Relaxed structures from a DFT study of Sb on In's site at the coherent twin boundary on (111) in InAs (F-43m)

They can include metastable forms and reference structures, such as a clean host or a free molecule. Learned potentials proposed many of the starting structures, and made any amorphous part.

A guest at one site (As120In119Sb), relaxed in r2SCAN:
240
Lattice="12.9594 -7.4821 0 0 14.9643 0 0 0 35.287" pbc="T T T"
Sb 0.003 -0.001 -0.003
As 6.479 -3.74 2.637
As 10.8 -3.742 2.639
As 4.321 0.001 2.638
As 8.641 0 2.639
As 2.162 3.74 2.639
As 6.483 3.742 2.637
As 10.802 3.74 2.639
As 0.002 7.48 2.637
As 4.321 7.482 2.639
As 8.641 7.483 2.639
As 2.16 11.223 2.638
As 0.001 0.001 2.788
In 8.638 -4.987 3.522
In 6.482 -1.247 3.522
In 10.801 -1.246 3.522
In 4.325 2.495 3.522
In 8.641 2.493 3.522
In 2.162 6.235 3.522
In 6.48 6.235 3.522
In 0.002 9.973 3.522
In 4.322 9.975 3.522
In 2.185 -1.261 3.559
In 0.002 2.522 3.561
In 10.777 6.221 3.56
As 8.641 -4.988 6.166
As 2.176 -1.255 6.196
As 6.482 -1.25 6.166
As 10.803 -1.245 6.166
As 0.002 2.511 6.197
As 4.322 2.494 6.166
As 8.639 2.494 6.166
As 2.16 6.237 6.166
As 6.481 6.232 6.166
As 10.787 6.226 6.197
As 0.002 9.976 6.166
As 4.324 9.976 6.166
In 10.801 -6.235 7.057
In 4.334 -2.501 7.074
In 8.644 -2.492 7.052
In 2.163 1.247 7.057
In 6.482 1.244 7.052
In 10.799 1.248 7.052
In 0.002 5.002 7.074
In 4.32 4.99 7.052
In 8.63 4.981 7.074
In 2.165 8.73 7.052
In 6.482 8.726 7.052
In 0.002 12.469 7.057
As 10.8 -6.235 9.71
As 4.328 -2.498 9.723
As 8.643 -2.495 9.706
As 2.163 1.247 9.71
As 6.481 1.245 9.706
As 10.8 1.248 9.706
As 0.002 4.995 9.723
As 4.32 4.987 9.706
As 8.635 4.984 9.723
As 2.163 8.73 9.706
As 6.482 8.727 9.706
As 0.002 12.468 9.71
In 8.64 -4.989 10.587
In 2.162 -1.249 10.587
In 6.486 -1.247 10.592
In 10.798 -1.244 10.592
In 0.001 2.494 10.587
In 4.322 2.493 10.588
In 8.639 2.488 10.592
In 2.164 6.238 10.592
In 6.476 6.235 10.592
In 10.8 6.234 10.587
In 0.001 9.974 10.587
In 4.323 9.971 10.592
As 8.641 -4.989 13.23
As 2.162 -1.248 13.23
As 6.484 -1.247 13.234
As 10.8 -1.247 13.234
As 0.002 2.493 13.23
As 4.323 2.494 13.23
As 8.642 2.491 13.234
As 2.164 6.235 13.234
As 6.48 6.235 13.234
As 10.802 6.234 13.23
As 0.002 9.974 13.23
As 4.322 9.973 13.234
In 6.481 -3.742 14.11
In 10.801 -3.743 14.109
In 0.002 -0.001 14.111
In 4.321 -0.001 14.109
In 8.641 -0.001 14.117
In 2.162 3.74 14.109
In 6.482 3.74 14.11
In 10.802 3.74 14.109
In 0.002 7.481 14.11
In 4.322 7.481 14.117
In 8.642 7.481 14.109
In 2.162 11.222 14.109
As 6.481 -3.742 16.754
As 10.802 -3.743 16.753
As 0.002 -0.001 16.755
As 4.322 -0.001 16.753
As 8.642 -0.001 16.759
As 2.162 3.74 16.753
As 6.483 3.74 16.754
As 10.802 3.74 16.753
As 0.002 7.48 16.754
As 4.322 7.481 16.759
As 8.642 7.481 16.753
As 2.162 11.222 16.753
In 10.801 -6.236 17.633
In 4.321 -2.495 17.633
In 8.641 -2.497 17.633
In 2.162 1.246 17.633
In 6.48 1.246 17.633
In 10.803 1.246 17.633
In 0.002 4.986 17.633
In 4.322 4.985 17.633
In 8.642 4.987 17.633
In 2.161 8.728 17.633
In 6.483 8.729 17.633
In 0.002 12.469 17.633
As 10.801 -6.236 20.277
As 4.322 -2.495 20.277
As 8.641 -2.497 20.276
As 2.162 1.246 20.277
As 6.481 1.247 20.276
As 10.803 1.246 20.276
As 0.002 4.986 20.277
As 4.323 4.985 20.276
As 8.642 4.987 20.277
As 2.161 8.728 20.276
As 6.483 8.729 20.276
As 0.002 12.468 20.277
In 8.642 -4.99 21.158
In 2.161 -1.248 21.156
In 6.482 -1.248 21.153
In 10.8 -1.249 21.153
In 0.002 2.492 21.156
In 4.321 2.492 21.158
In 8.642 2.491 21.153
In 2.163 6.233 21.153
In 6.481 6.235 21.153
In 10.802 6.234 21.156
In 0.002 9.975 21.158
In 4.321 9.974 21.153
As 8.64 -4.989 23.801
As 2.161 -1.248 23.799
As 6.482 -1.246 23.796
As 10.799 -1.249 23.795
As 0.002 2.492 23.799
As 4.323 2.493 23.801
As 8.644 2.491 23.795
As 2.165 6.233 23.795
As 6.481 6.236 23.795
As 10.802 6.234 23.799
As 0.002 9.973 23.801
As 4.32 9.973 23.796
In 6.477 -3.74 24.677
In 10.802 -3.742 24.682
In 0.002 -0.002 24.685
In 4.322 -0.003 24.682
In 8.641 -0.002 24.685
In 2.161 3.74 24.682
In 6.486 3.742 24.676
In 10.8 3.739 24.682
In 0.002 7.475 24.677
In 4.322 7.48 24.685
In 8.641 7.48 24.682
In 2.163 11.221 24.682
As 6.471 -3.736 27.329
As 10.801 -3.743 27.335
As 0.002 -0.001 27.339
As 4.322 0 27.335
As 8.642 -0.001 27.339
As 2.164 3.739 27.335
As 6.493 3.746 27.327
As 10.803 3.739 27.335
As 0.002 7.468 27.328
As 4.322 7.481 27.339
As 8.642 7.482 27.335
As 2.161 11.221 27.335
In 8.631 -4.982 28.2
In 10.801 -1.251 28.217
In 2.164 -1.249 28.215
In 6.48 -1.246 28.217
In 0.003 2.495 28.214
In 4.335 2.5 28.199
In 8.645 2.494 28.217
In 2.163 6.231 28.217
In 6.484 6.236 28.217
In 10.801 6.233 28.214
In 0.003 9.961 28.199
In 4.32 9.976 28.218
As 8.624 -4.979 30.84
As 4.341 2.503 30.838
As 0.002 9.953 30.839
As 2.165 -1.25 30.86
As 10.8 -1.251 30.863
As 6.48 -1.246 30.863
As 0.002 2.496 30.86
As 8.645 2.493 30.863
As 2.163 6.231 30.863
As 6.483 6.237 30.862
As 10.799 6.232 30.86
As 4.319 9.974 30.863
In 10.784 -6.226 31.702
In 4.324 -2.497 31.745
In 8.639 -2.494 31.744
In 6.484 1.248 31.744
In 10.802 1.243 31.744
In 2.182 1.257 31.701
In 0.002 4.99 31.745
In 4.325 4.988 31.744
In 8.639 4.985 31.745
In 2.162 8.725 31.744
In 6.48 8.73 31.744
In 0.002 12.446 31.702
As 10.702 -6.179 34.342
As 2.263 1.306 34.34
As 0 12.353 34.341
As 4.319 -2.494 34.393
As 8.626 -2.484 34.39
As 10.799 1.226 34.39
As 6.499 1.254 34.39
As 0.002 4.985 34.392
As 4.338 4.999 34.39
As 8.643 4.988 34.392
As 2.165 8.709 34.39
As 6.465 8.736 34.39
In 6.48 -3.74 35.278
In 10.787 -3.711 35.28
In 4.356 -0.003 35.279
In 8.641 -0.002 35.278
In 6.483 3.741 35.278
In 10.781 3.71 35.279
In 2.178 3.772 35.279
In 0.002 7.479 35.278
In 4.322 7.481 35.278
In 8.606 7.478 35.28
In 2.18 11.193 35.279
